Relaxed point defects in Cd2Ge2As3P (C2)

Each is one defect in a periodic cell, named by the atoms that it adds and removes. Nearby atoms may have rearranged, and its site needn't be the most stable one. Unless it was free, the lattice is the bulk crystal's, which may come from another functional.

One interstitial P atom (As18Cd12Ge12P7, charge +2, atomic moments summing to 0.6 μB), loosely relaxed in r2SCAN+rVV10:
49
Lattice="-3.5676 8.8811 -5.2092 3.5676 8.8811 5.2092 5.4028 0 -10.4432" pbc="T T T"
As 2.943 10.477 -11.899
Cd 1.182 8.679 -11.144
As 5.339 1.733 -10.46
Cd 3.857 6.246 -10.411
Cd 3.567 11.805 -9.719
As 1.558 13.333 -8.993
As 1.555 7.329 -8.818
P 2.214 5.021 -8.736
Ge 5.92 14.892 -8.558
Ge 5.779 3.098 -8.512
Ge 5.912 9.053 -8.405
P 4.055 16.096 -7.861
P 4.06 10.288 -7.739
P 3.869 4.226 -7.533
Ge 2.154 14.894 -7.238
Ge 2.246 8.987 -7.079
Ge 2.151 2.681 -6.926
As 6.567 13.319 -6.812
As 0.464 4.527 -6.722
As 6.498 7.475 -6.669
As 0.305 10.361 -6.641
Cd -1.734 8.894 -5.884
Cd 4.544 6.005 -5.792
Cd 4.529 11.953 -5.767
As 2.541 13.606 -5.228
As 2.651 7.657 -5.123
As 2.818 1.413 -5.004
Cd 0.788 5.906 -4.495
Cd 7.088 8.849 -4.523
Cd 0.695 11.873 -4.54
As -1.165 7.49 -3.761
As 5.11 10.374 -3.734
Ge 3.278 2.987 -3.214
Ge 3.199 9.001 -3.205
Ge 2.967 14.905 -3.22
P 1.377 4.238 -2.673
P 1.375 10.343 -2.663
P 1.181 16.165 -2.537
Ge -0.522 9.132 -2.062
Ge -0.484 3.02 -2.021
Ge -0.66 14.873 -1.984
As 3.874 7.463 -1.459
Cd 1.923 5.863 -0.804
Cd 1.92 11.914 -0.741
As 0.286 7.922 -0.109
As -0.007 13.553 -0.06
Cd 4.277 8.827 0.73
As 2.25 4.522 1.418
As 2.373 10.457 1.414

One interstitial P atom (As18Cd12Ge12P7, charge -2, atomic moments summing to 0.5 μB), loosely relaxed in r2SCAN+rVV10:
49
Lattice="-3.5676 8.8811 -5.2092 3.5676 8.8811 5.2092 5.4028 0 -10.4432" pbc="T T T"
As 3.046 10.411 -11.965
Cd 0.882 8.992 -11.269
As 5.291 13.582 -10.494
Cd 3.381 6.024 -9.812
Cd 3.452 11.818 -9.772
As 1.396 7.546 -9.04
As 1.506 13.329 -8.913
Ge 6.432 2.97 -8.735
P 3.088 3.547 -8.695
Ge 5.903 8.885 -8.5
Ge 5.817 14.829 -8.475
P 4.892 4.492 -8.065
P 4.019 10.137 -7.913
P 3.973 16.152 -7.921
Ge 2.133 8.939 -7.21
Ge 2.188 14.856 -7.154
As 6.567 7.454 -6.666
As 6.484 13.291 -6.679
Ge 2.372 4.16 -6.574
As 0.322 10.427 -6.6
Cd -1.664 8.809 -5.999
Cd 4.541 5.864 -5.84
Cd 4.724 11.396 -5.822
As 2.615 1.923 -5.397
As 2.553 7.511 -5.283
As 3.105 13.6 -5.288
Cd 1.37 11.778 -4.578
Cd 0.563 5.87 -4.538
Cd 6.903 8.999 -4.533
As -0.664 13.307 -3.879
As -1.317 7.444 -3.752
As 4.95 10.357 -3.447
Ge 3.194 2.953 -3.263
Ge 3.19 8.748 -3.307
Ge 3.138 14.905 -3.232
P 1.285 16.221 -2.752
P 1.321 4.26 -2.673
P 1.338 10.04 -2.673
Ge -0.54 3.033 -2.013
Ge -0.55 8.889 -1.984
Ge -0.517 14.914 -2.05
As 3.511 13.368 -1.452
As 3.808 7.322 -1.433
Cd 1.603 11.713 -0.78
Cd 1.865 5.736 -0.682
As 0.039 1.631 -0.086
As 0.02 7.545 -0.038
Cd 4.362 8.998 0.527
As 2.308 10.414 1.396

One interstitial As atom (As19Cd12Ge12P6, charge +1), relaxed in r2SCAN+rVV10:
49
Lattice="-3.5676 8.8811 -5.2092 3.5676 8.8811 5.2092 5.4028 0 -10.4432" pbc="T T T"
As 2.923 10.424 -11.888
Cd 1.134 8.662 -11.079
Cd 4.293 6.148 -10.6
As 5.278 13.521 -10.523
As 5.247 1.776 -10.446
Cd 3.506 11.754 -9.694
As 2.578 5.172 -9.006
As 1.54 13.317 -8.95
As 1.531 7.38 -8.747
Ge 5.896 14.901 -8.656
Ge 5.751 3.08 -8.446
Ge 5.852 9.014 -8.376
P 4.063 16.093 -7.847
P 4.047 10.301 -7.681
P 3.894 4.194 -7.416
Ge 2.177 14.885 -7.208
Ge 2.205 9.026 -7.042
As 6.637 13.364 -6.963
Ge 2.079 2.79 -6.931
As 6.497 7.453 -6.65
As 0.25 10.39 -6.622
Cd -1.833 8.951 -5.916
Cd 4.635 12.051 -5.768
Cd 4.547 6.023 -5.723
As 2.61 13.639 -5.168
As 2.741 1.429 -5.054
As 2.639 7.675 -5.102
Cd 0.713 11.947 -4.574
Cd 0.775 5.917 -4.483
Cd 7.028 8.847 -4.487
As -1.195 7.513 -3.834
As 5.075 10.419 -3.722
Ge 3.25 2.963 -3.243
Ge 3.165 9.037 -3.195
Ge 3.086 14.854 -3.1
P 1.372 4.212 -2.685
P 1.316 10.371 -2.707
P 1.217 16.094 -2.505
Ge -0.498 2.985 -2.09
Ge -0.554 9.122 -2.116
Ge -0.669 14.854 -2
As 3.886 7.465 -1.47
As 3.839 13.297 -1.346
Cd 1.972 5.818 -0.837
Cd 1.791 11.826 -0.678
As 0.482 8.055 -0.188
Cd 4.306 8.739 0.772
As 2.203 4.514 1.417
As 2.361 10.347 1.422

One interstitial As atom (As19Cd12Ge12P6, charge +3), relaxed in r2SCAN+rVV10:
49
Lattice="-3.5676 8.8811 -5.2092 3.5676 8.8811 5.2092 5.4028 0 -10.4432" pbc="T T T"
As 3.009 10.475 -11.863
Cd 1.158 8.753 -11.204
Cd 3.703 6.468 -10.48
As 5.371 1.715 -10.447
Cd 3.591 11.865 -9.711
As 1.473 7.374 -8.884
As 2.085 4.848 -8.767
Ge 5.839 3.039 -8.491
Ge 5.924 14.912 -8.51
Ge 5.937 9.054 -8.407
P 4.042 16.118 -7.877
P 4.037 10.243 -7.805
P 3.926 4.082 -7.5
Ge 2.146 14.919 -7.247
Ge 2.216 8.964 -7.113
Ge 2.173 2.573 -6.924
As 0.56 4.605 -6.772
As 6.477 7.459 -6.677
As 6.537 13.347 -6.716
As 0.319 10.375 -6.638
Cd 4.513 5.974 -5.851
Cd -1.69 8.897 -5.861
Cd 4.458 11.862 -5.855
As 2.543 13.603 -5.256
As 2.647 7.642 -5.158
As 2.787 1.392 -4.949
Cd 7.106 8.843 -4.563
Cd 0.797 5.93 -4.452
Cd 0.7 11.884 -4.537
As 5.123 4.481 -3.795
As 5.109 10.348 -3.76
As -1.153 7.502 -3.725
Ge 2.91 14.944 -3.274
Ge 3.287 3.005 -3.204
Ge 3.201 8.972 -3.23
P 1.376 4.248 -2.659
P 1.419 10.355 -2.676
P 1.166 16.178 -2.504
Ge -0.483 3.059 -1.951
Ge -0.463 9.138 -2.034
Ge -0.658 14.862 -1.952
As 3.869 7.475 -1.449
Cd 1.939 5.85 -0.78
Cd 1.946 11.889 -0.739
As 0.321 7.909 -0.092
As 0.069 13.565 -0.03
Cd 4.23 8.826 0.76
As 2.266 4.516 1.441
As 2.376 10.507 1.463

One interstitial As atom (As19Cd12Ge12P6, charge -1), loosely relaxed in r2SCAN+rVV10:
49
Lattice="-3.5676 8.8811 -5.2092 3.5676 8.8811 5.2092 5.4028 0 -10.4432" pbc="T T T"
As 3.012 10.349 -11.867
Cd 0.977 8.77 -11.212
Cd 3.427 5.809 -9.831
Cd 3.604 11.813 -9.772
As 1.378 7.307 -9.012
Ge 5.994 8.877 -8.548
Ge 6.011 14.972 -8.546
Ge 5.893 3.102 -8.373
P 4.18 16.387 -8.202
P 4.063 10.046 -7.996
P 3.964 4.287 -7.866
Ge 2.452 14.95 -7.615
Ge 2.166 8.859 -7.281
Ge 2.139 3.062 -7.152
As 6.614 13.302 -6.829
As 6.536 7.489 -6.664
As 0.511 10.517 -6.662
As 0.341 4.502 -6.422
Cd 4.501 5.966 -6.079
Cd 4.48 11.598 -6.118
As 3.747 14.022 -5.86
Cd -1.55 9.188 -5.699
As 2.754 1.694 -5.218
As 2.747 7.683 -5.22
Cd 7.059 9.192 -4.749
As 1.752 14.016 -4.589
Cd 0.995 5.962 -4.371
Cd 0.982 11.606 -4.3
As 5.155 4.504 -4.03
As -1.039 7.486 -3.778
As 4.994 10.508 -3.77
As -1.128 13.318 -3.629
Ge 3.364 3.064 -3.284
Ge 3.329 8.858 -3.159
Ge 3.043 14.95 -2.834
P 1.531 4.285 -2.58
P 1.433 10.046 -2.437
P 1.315 16.382 -2.239
Ge -0.396 3.096 -2.076
Ge -0.5 8.877 -1.894
Ge -0.519 14.97 -1.897
As 4.121 7.305 -1.428
Cd 1.892 11.819 -0.659
Cd 2.046 5.832 -0.627
As 0.053 1.914 -0.003
As 0.035 7.46 0.003
As 0.044 13.582 0.001
Cd 4.532 8.767 0.77
As 2.491 10.338 1.419

One interstitial As atom (As19Cd12Ge12P6, charge -3), loosely relaxed in r2SCAN+rVV10:
49
Lattice="-3.5676 8.8811 -5.2092 3.5676 8.8811 5.2092 5.4028 0 -10.4432" pbc="T T T"
As 3.014 10.407 -11.94
Cd 0.833 9.02 -11.307
As 5.297 13.54 -10.505
As 5.325 7.465 -10.445
Cd 3.129 6.023 -9.863
Cd 3.466 11.772 -9.729
As 1.308 7.643 -9.019
As 1.517 13.304 -8.903
Ge 6.466 3.041 -8.658
As 3.16 3.569 -8.707
Ge 5.905 8.831 -8.488
Ge 5.838 14.793 -8.509
P 5.078 4.76 -8.271
P 4.037 10.099 -7.869
P 3.983 16.101 -7.91
Ge 2.137 8.931 -7.154
Ge 2.185 14.819 -7.125
As 6.464 13.25 -6.724
As 6.635 7.493 -6.601
Ge 2.46 4.083 -6.508
As 0.352 10.442 -6.518
Cd -1.646 8.827 -5.952
Cd 4.643 5.787 -5.91
Cd 4.744 11.361 -5.768
As 2.547 1.857 -5.312
As 2.595 7.414 -5.297
As 3.159 13.607 -5.253
Cd 0.585 5.853 -4.482
Cd 1.482 11.746 -4.505
Cd 6.918 9.043 -4.446
As -0.558 13.281 -3.866
As -1.3 7.448 -3.72
As 4.879 10.303 -3.391
Ge 3.175 8.676 -3.323
Ge 3.207 2.914 -3.218
Ge 3.166 14.899 -3.182
P 1.311 16.191 -2.678
P 1.323 4.209 -2.633
P 1.351 9.975 -2.641
Ge -0.541 2.978 -1.989
Ge -0.506 14.893 -2.043
Ge -0.568 8.888 -1.918
As 3.769 7.253 -1.429
As 3.588 13.358 -1.409
Cd 1.678 11.701 -0.787
Cd 1.8 5.681 -0.603
As 0.065 1.646 -0.009
Cd 4.337 8.889 0.569
As 2.313 10.365 1.397

One interstitial As atom (As19Cd12Ge12P6, charge +2, atomic moments summing to 0.6 μB), loosely relaxed in r2SCAN+rVV10:
49
Lattice="-3.5676 8.8811 -5.2092 3.5676 8.8811 5.2092 5.4028 0 -10.4432" pbc="T T T"
As 2.984 10.463 -11.884
Cd 1.166 8.72 -11.162
As 5.336 1.736 -10.457
Cd 3.771 6.386 -10.493
Cd 3.562 11.837 -9.717
As 1.554 13.343 -8.976
As 2.218 4.935 -8.792
As 1.533 7.371 -8.837
Ge 5.923 14.903 -8.567
Ge 5.825 3.058 -8.495
Ge 5.915 9.051 -8.401
P 4.057 16.103 -7.866
P 4.044 10.27 -7.769
P 3.94 4.143 -7.489
Ge 2.159 14.906 -7.227
Ge 2.227 8.991 -7.091
Ge 2.155 2.664 -6.89
As 6.555 13.339 -6.811
As 0.427 4.498 -6.689
As 6.485 7.462 -6.672
As 0.303 10.373 -6.616
Cd -1.737 8.902 -5.884
Cd 4.537 5.989 -5.795
Cd 4.519 11.901 -5.816
As 2.579 13.62 -5.22
As 2.651 7.654 -5.143
As 2.802 1.398 -4.967
Cd 0.793 5.906 -4.493
Cd 7.081 8.843 -4.541
Cd 0.724 11.899 -4.538
As -1.154 7.491 -3.771
As 5.12 10.373 -3.725
Ge 3.281 2.99 -3.197
Ge 3.212 8.993 -3.222
Ge 2.967 14.919 -3.197
P 1.378 4.239 -2.664
P 1.391 10.335 -2.674
P 1.169 16.171 -2.535
Ge -0.491 9.122 -2.069
Ge -0.49 3.042 -2.006
Ge -0.665 14.873 -1.985
As 3.869 7.465 -1.461
Cd 1.928 5.857 -0.793
Cd 1.896 11.891 -0.733
As 0.315 7.926 -0.111
As -0.011 13.564 -0.061
Cd 4.24 8.823 0.733
As 2.263 4.514 1.419
As 2.361 10.471 1.433

One interstitial As atom (As19Cd12Ge12P6, charge -2, atomic moments summing to 0.5 μB), loosely relaxed in r2SCAN+rVV10:
49
Lattice="-3.5676 8.8811 -5.2092 3.5676 8.8811 5.2092 5.4028 0 -10.4432" pbc="T T T"
As 3.034 10.401 -11.946
Cd 0.886 8.974 -11.239
As 5.291 13.577 -10.476
Cd 3.417 6.044 -9.844
Cd 3.457 11.805 -9.76
As 1.419 7.52 -9.019
As 1.525 13.312 -8.882
Ge 6.445 2.981 -8.701
As 3.062 3.501 -8.683
Ge 5.924 8.879 -8.479
Ge 5.839 14.809 -8.456
P 4.956 4.556 -8.062
P 4.024 10.114 -7.912
P 3.993 16.123 -7.889
Ge 2.141 8.924 -7.194
Ge 2.2 14.838 -7.125
As 6.476 13.263 -6.665
As 6.584 7.444 -6.649
As 0.338 10.409 -6.56
Ge 2.363 4.132 -6.482
Cd -1.648 8.793 -5.967
Cd 4.564 5.843 -5.811
Cd 4.694 11.368 -5.81
As 2.625 1.898 -5.332
As 2.546 7.467 -5.281
As 3.114 13.587 -5.257
Cd 0.566 5.849 -4.494
Cd 6.931 8.962 -4.51
Cd 1.403 11.75 -4.55
As -0.626 13.278 -3.858
As -1.304 7.439 -3.724
As 4.91 10.255 -3.471
Ge 3.163 8.682 -3.292
Ge 3.214 2.937 -3.215
Ge 3.162 14.884 -3.198
P 1.306 16.198 -2.719
P 1.327 4.228 -2.64
P 1.349 10.014 -2.649
Ge -0.539 3.011 -1.984
Ge -0.551 8.895 -1.962
Ge -0.507 14.897 -2.041
As 3.814 7.296 -1.403
As 3.506 13.351 -1.405
Cd 1.609 11.695 -0.756
Cd 1.881 5.7 -0.646
As 0.057 1.623 -0.052
As 0.06 7.549 -0.031
Cd 4.371 8.971 0.558
As 2.328 10.402 1.411

One interstitial Cd atom (As18Cd13Ge12P6, charge +2), relaxed in r2SCAN+rVV10:
49
Lattice="-3.5676 8.8811 -5.2092 3.5676 8.8811 5.2092 5.4028 0 -10.4432" pbc="T T T"
As 3.072 4.578 -11.994
As 3.023 10.396 -11.819
Cd 1.004 8.881 -11.136
Cd 3.322 3.019 -9.891
Cd 3.556 6.033 -9.711
Cd 3.545 11.857 -9.705
As 1.507 7.464 -8.992
Ge 5.861 14.965 -8.555
Ge 5.937 8.987 -8.465
Ge 6.042 3.032 -8.387
P 4.04 10.189 -7.85
P 4.025 16.144 -7.802
P 4.068 4.246 -7.741
Ge 2.15 8.98 -7.212
Ge 2.143 14.889 -7.233
Ge 2.118 3.003 -7.047
As 0.274 4.508 -6.658
As 6.602 7.483 -6.688
As 0.308 10.444 -6.646
Cd -1.56 8.744 -5.974
Cd 4.408 11.866 -6.026
Cd 4.601 6.017 -5.889
As 2.642 7.633 -5.258
As 2.646 13.586 -5.24
As 2.701 1.672 -5.138
Cd 0.785 5.92 -4.524
Cd 7.088 8.83 -4.511
Cd 0.819 11.832 -4.489
As 5.097 4.496 -3.815
As -1.185 7.468 -3.742
As 5 10.36 -3.671
Ge 3.229 14.872 -3.269
Ge 3.245 3.056 -3.239
Ge 3.1 8.881 -3.248
P 1.407 4.338 -2.649
P 1.311 10.204 -2.608
P 1.349 16.104 -2.647
Ge -0.438 3.077 -2.088
Ge -0.517 14.892 -1.976
Ge -0.535 8.96 -1.942
As 3.873 7.464 -1.449
Cd 1.896 5.908 -0.719
Cd 1.864 11.835 -0.734
As 0.145 1.726 -0.036
As 0.064 7.65 0.011
As -0.006 13.566 -0.02
Cd 4.364 8.866 0.714
As 2.412 4.521 1.445
As 2.389 10.425 1.407

One interstitial Ge atom (As18Cd12Ge13P6, charge +4), relaxed in r2SCAN+rVV10:
49
Lattice="-3.5676 8.8811 -5.2092 3.5676 8.8811 5.2092 5.4028 0 -10.4432" pbc="T T T"
As 3.241 4.662 -11.848
As 3.005 10.366 -11.831
Cd 0.982 8.868 -11.125
As 5.372 1.815 -10.468
Ge 3.274 3.036 -9.895
Cd 3.566 11.832 -9.726
Cd 3.631 6.2 -9.611
As 1.511 7.513 -8.959
Ge 5.825 14.908 -8.52
Ge 6.079 3.024 -8.38
Ge 5.938 9.029 -8.432
P 4.008 4.139 -7.874
P 4.042 10.233 -7.81
P 4.025 16.118 -7.771
Ge 2.122 14.882 -7.274
Ge 2.122 9.03 -7.175
Ge 2.099 2.976 -6.989
As 6.57 7.42 -6.739
As 0.224 10.438 -6.616
Cd 4.404 11.911 -6
Cd 4.577 5.959 -5.913
Cd -1.612 8.691 -5.888
As 2.666 7.639 -5.292
As 2.656 13.636 -5.233
As 2.684 1.635 -5.107
Cd 0.814 5.934 -4.588
Cd 7.144 8.668 -4.566
Cd 0.831 11.869 -4.535
As 5.093 4.444 -3.836
As -1.182 7.393 -3.675
As 5.187 10.286 -3.612
Ge 3.095 8.894 -3.296
Ge 3.238 14.913 -3.252
Ge 3.224 3.04 -3.237
P 1.42 4.367 -2.686
P 1.309 10.225 -2.67
P 1.33 16.119 -2.631
Ge -0.405 3.097 -2.149
Ge -0.518 8.978 -1.952
Ge -0.512 14.869 -1.985
As 3.887 7.495 -1.491
As 3.815 13.371 -1.472
Cd 1.841 11.811 -0.767
Cd 1.891 5.92 -0.739
As 0.134 7.733 0.016
As 0 13.549 -0.022
Cd 4.326 8.843 0.714
As 2.414 4.524 1.423
As 2.376 10.444 1.391

One interstitial Ge atom (As18Cd12Ge13P6, charge +2), loosely relaxed in r2SCAN+rVV10:
49
Lattice="-3.5676 8.8811 -5.2092 3.5676 8.8811 5.2092 5.4028 0 -10.4432" pbc="T T T"
As 2.96 4.494 -11.825
As 2.988 10.446 -11.842
Cd 1.058 8.833 -11.116
Cd 3.969 6.182 -9.933
Cd 3.543 11.921 -9.751
Ge 1.812 4.565 -9.315
As 1.53 7.357 -8.979
Ge 5.912 3.05 -8.445
Ge 5.958 8.994 -8.401
Ge 5.903 14.954 -8.424
P 3.979 10.132 -7.968
P 3.997 4.279 -7.844
P 4.037 16.19 -7.838
Ge 2.168 8.901 -7.182
Ge 2.177 14.944 -7.241
Ge 2.188 2.93 -7.04
As 0.307 10.36 -6.664
As 0.298 4.498 -6.648
As 6.52 7.453 -6.628
Cd 4.342 11.692 -6.079
Cd 4.517 5.913 -5.929
Cd -1.676 8.857 -5.826
As 2.69 7.648 -5.181
As 2.568 13.616 -5.223
As 2.745 1.633 -5.091
Cd 0.837 5.914 -4.489
Cd 7.088 8.923 -4.54
Cd 0.744 11.822 -4.538
As 5.08 4.504 -3.775
As 5.072 10.442 -3.764
As -1.145 7.449 -3.689
Ge 3.235 3.04 -3.187
Ge 3.187 8.99 -3.223
Ge 3.062 14.937 -3.2
P 1.347 4.289 -2.595
P 1.35 10.29 -2.635
P 1.252 16.203 -2.538
Ge -0.516 9.065 -1.995
Ge -0.503 3.055 -1.898
Ge -0.571 14.903 -1.915
As 3.916 7.513 -1.428
Cd 2.028 5.847 -0.729
Cd 1.863 11.836 -0.692
As 0.345 7.843 -0.082
As 0.028 1.723 0.039
As 0.043 13.599 0.049
Cd 4.312 8.926 0.759
As 2.365 4.512 1.496
As 2.356 10.495 1.508

One interstitial Ge atom (As18Cd12Ge13P6, charge +3, atomic moments summing to 0.6 μB), relaxed in r2SCAN+rVV10:
49
Lattice="-3.5676 8.8811 -5.2092 3.5676 8.8811 5.2092 5.4028 0 -10.4432" pbc="T T T"
As 3.084 4.57 -11.902
As 3.017 10.382 -11.814
Cd 0.993 8.868 -11.133
Ge 3.348 3.013 -9.855
Cd 3.579 6.091 -9.67
Cd 3.562 11.862 -9.714
As 1.51 7.487 -8.974
Ge 5.931 8.988 -8.461
Ge 5.863 14.954 -8.533
Ge 6.092 3.042 -8.372
P 4.057 4.194 -7.812
P 4.038 10.196 -7.847
P 4.02 16.145 -7.803
Ge 2.142 8.998 -7.189
Ge 2.135 14.892 -7.248
Ge 2.09 3.001 -7.042
As 6.588 7.46 -6.707
As 0.279 10.454 -6.64
Cd 4.402 11.875 -6.029
Cd 4.604 5.977 -5.904
Cd -1.572 8.743 -5.932
As 2.672 7.63 -5.27
As 2.688 1.658 -5.151
As 2.661 13.614 -5.237
Cd 0.802 5.942 -4.546
Cd 7.09 8.787 -4.533
Cd 0.844 11.845 -4.508
As 5.094 4.476 -3.82
As -1.177 7.454 -3.711
As 5.044 10.382 -3.704
Ge 3.226 3.048 -3.253
Ge 3.233 14.896 -3.257
Ge 3.114 8.857 -3.241
P 1.387 4.335 -2.673
P 1.321 10.202 -2.642
P 1.346 16.129 -2.634
Ge -0.456 3.074 -2.119
Ge -0.504 14.897 -1.965
Ge -0.523 8.975 -1.946
As 3.86 7.442 -1.441
As 3.82 13.393 -1.449
Cd 1.849 11.816 -0.76
Cd 1.868 5.879 -0.725
As 0.079 1.775 -0.019
As 0.083 7.672 0.004
As 0.014 13.565 -0.012
Cd 4.347 8.858 0.707
As 2.445 4.53 1.448
As 2.37 10.422 1.388

One interstitial Ge atom (As18Cd12Ge13P6, charge +1, atomic moments summing to 0.6 μB), loosely relaxed in r2SCAN+rVV10:
49
Lattice="-3.5676 8.8811 -5.2092 3.5676 8.8811 5.2092 5.4028 0 -10.4432" pbc="T T T"
As 3.011 10.43 -11.882
As 3.004 4.535 -11.845
Cd 1.212 8.678 -11.143
Cd 3.904 6.157 -9.907
Cd 3.545 11.895 -9.766
Ge 1.771 4.56 -9.032
As 1.531 7.338 -8.902
Ge 5.881 3.042 -8.474
Ge 5.928 14.92 -8.482
Ge 5.938 9.035 -8.431
P 4.001 10.214 -7.891
P 4.046 16.157 -7.896
P 3.965 4.194 -7.754
Ge 2.179 8.946 -7.17
Ge 2.177 14.922 -7.249
Ge 2.25 2.76 -6.825
As 0.386 4.477 -6.746
As 6.457 7.481 -6.65
As 0.337 10.4 -6.578
Cd 4.442 11.813 -6.001
Cd 4.483 5.912 -5.928
Cd -1.695 8.897 -5.869
As 2.676 7.662 -5.188
As 2.575 13.686 -5.19
As 2.907 1.403 -4.958
Cd 0.826 5.888 -4.56
Cd 7.065 8.932 -4.558
Cd 0.783 11.898 -4.485
As 5.081 4.486 -3.795
As -1.138 7.454 -3.758
As 5.104 10.453 -3.692
Ge 3.273 2.987 -3.169
Ge 3.211 8.994 -3.243
Ge 2.944 15.037 -3.141
P 1.372 4.264 -2.665
P 1.371 10.282 -2.638
P 1.105 16.31 -2.58
Ge -0.507 3.087 -1.958
Ge -0.496 9.045 -2.036
Ge -0.639 14.936 -1.938
As 3.894 7.484 -1.467
Cd 1.985 5.833 -0.769
Cd 1.896 11.895 -0.755
As 0.293 7.824 -0.082
As -0.003 1.74 -0.009
As 0.026 13.594 -0.02
Cd 4.249 8.962 0.665
As 2.327 4.524 1.478
As 2.333 10.539 1.458

P in place of one Cd atom (As18Cd11Ge12P7, charge +3), relaxed in r2SCAN+rVV10:
48
Lattice="-3.5676 8.8811 -5.2092 3.5676 8.8811 5.2092 5.4028 0 -10.4432" pbc="T T T"
As 3.05 4.483 -11.881
As 2.867 10.326 -11.798
P 1.035 8.908 -11.122
As 5.359 13.624 -10.367
Cd 3.583 5.916 -9.779
Cd 3.525 11.858 -9.663
As 1.521 7.535 -9.164
Ge 5.799 3.024 -8.498
Ge 6.005 8.959 -8.468
Ge 5.987 14.944 -8.39
P 4.121 10.207 -7.86
P 3.993 4.309 -7.826
P 4.097 16.344 -7.641
Ge 2.164 2.993 -7.298
Ge 2.219 9.034 -7.254
Ge 2.129 14.992 -7.121
As 0.385 4.56 -6.686
As 0.343 10.416 -6.671
As 6.598 7.475 -6.638
Cd 4.554 5.975 -5.97
Cd 4.578 11.866 -5.988
Cd -1.671 8.881 -5.947
As 2.806 1.583 -5.284
As 2.637 7.641 -5.276
As 2.658 13.533 -5.269
Cd 0.831 5.904 -4.473
Cd 7.059 8.932 -4.5
Cd 0.784 11.824 -4.499
As 5.169 4.617 -3.808
As -1.152 7.479 -3.78
As 4.996 10.402 -3.847
As -1.23 13.291 -3.67
Ge 3.115 8.978 -3.268
Ge 3.174 14.862 -3.333
Ge 3.382 3.053 -3.238
P 1.416 4.193 -2.695
P 1.262 10.253 -2.564
P 1.348 16.094 -2.59
Ge -0.49 3.022 -2.003
Ge -0.529 8.877 -1.914
Ge -0.547 14.877 -1.942
As 3.778 7.477 -1.459
Cd 1.915 5.765 -0.723
Cd 1.885 11.941 -0.72
As -0.005 1.691 -0.025
As 0.093 7.576 0.033
Cd 4.37 8.803 0.724
As 2.439 10.447 1.391

P in place of one Cd atom (As18Cd11Ge12P7, charge +1), loosely relaxed in r2SCAN+rVV10:
48
Lattice="-3.5676 8.8811 -5.2092 3.5676 8.8811 5.2092 5.4028 0 -10.4432" pbc="T T T"
As 2.784 10.196 -11.795
P 0.885 8.722 -11.326
As 5.394 1.677 -10.452
As 5.348 13.446 -10.513
As 5.443 7.633 -10.373
Cd 3.56 5.91 -9.795
Cd 3.368 11.826 -9.695
As 1.522 7.541 -9.234
Ge 6.017 14.72 -8.56
Ge 5.993 9.023 -8.452
Ge 5.789 2.977 -8.45
P 3.986 4.31 -7.849
P 4.096 10.267 -7.833
P 4.264 16.075 -7.758
Ge 2.164 9.073 -7.309
Ge 2.177 3.03 -7.131
Ge 2.22 14.964 -7.141
As 0.323 4.547 -6.705
As 0.296 10.49 -6.695
As 6.583 13.326 -6.681
As 6.625 7.49 -6.649
Cd 4.588 5.967 -5.996
Cd -1.668 8.884 -5.971
Cd 4.576 11.826 -5.874
As 2.658 7.655 -5.332
As 2.657 13.526 -5.233
As 2.979 1.87 -5.109
Cd 0.844 5.911 -4.527
Cd 0.781 11.797 -4.477
Cd 7.098 8.85 -4.423
As 5.087 4.655 -3.757
As -1.189 7.407 -3.835
As 5.074 10.395 -3.728
As -1.245 13.276 -3.682
Ge 3.172 8.926 -3.275
Ge 3.203 14.91 -3.336
Ge 3.182 3.261 -3.154
P 1.343 16.133 -2.658
P 1.259 10.145 -2.603
P 1.298 4.431 -2.506
Ge -0.498 3.053 -1.959
Ge -0.597 8.83 -1.952
Ge -0.523 14.869 -1.988
As 3.917 7.534 -1.396
Cd 1.904 11.815 -0.785
Cd 1.955 5.958 -0.592
Cd 4.605 9.038 0.694
As 2.487 10.458 1.411

As in place of one Cd atom (As19Cd11Ge12P6, charge +3), relaxed in r2SCAN+rVV10:
48
Lattice="-3.5676 8.8811 -5.2092 3.5676 8.8811 5.2092 5.4028 0 -10.4432" pbc="T T T"
As 3.04 4.479 -11.883
As 2.947 10.393 -11.832
As 1.036 8.914 -11.11
As 5.366 13.613 -10.391
Cd 3.594 5.905 -9.785
Cd 3.529 11.868 -9.657
As 1.539 7.479 -9.079
Ge 5.818 3.035 -8.514
Ge 5.989 8.966 -8.468
Ge 5.986 14.92 -8.412
P 4.105 10.207 -7.857
P 4.008 4.308 -7.828
P 4.078 16.262 -7.732
Ge 2.162 3.016 -7.291
Ge 2.213 9.029 -7.226
Ge 2.133 14.96 -7.135
As 0.375 4.557 -6.673
As 6.591 7.471 -6.652
As 0.333 10.416 -6.667
Cd 4.558 5.968 -5.968
Cd 4.581 11.852 -5.978
Cd -1.674 8.88 -5.945
As 2.655 7.642 -5.259
As 2.673 13.532 -5.261
As 2.722 1.65 -5.248
Cd 0.833 5.917 -4.471
Cd 7.061 8.925 -4.519
Cd 0.798 11.826 -4.504
As 5.149 4.597 -3.808
As -1.159 7.478 -3.782
As 5.019 10.405 -3.833
As -1.217 13.302 -3.692
Ge 3.141 8.976 -3.261
Ge 3.169 14.857 -3.313
Ge 3.352 3.062 -3.225
P 1.398 4.211 -2.678
P 1.286 10.245 -2.577
P 1.345 16.099 -2.589
Ge -0.5 3.024 -1.995
Ge -0.549 14.882 -1.954
Ge -0.513 8.886 -1.932
As 3.801 7.471 -1.459
Cd 1.906 5.797 -0.722
Cd 1.886 11.924 -0.726
As -0.004 1.69 -0.028
As 0.079 7.594 0.027
Cd 4.345 8.801 0.73
As 2.422 10.45 1.4
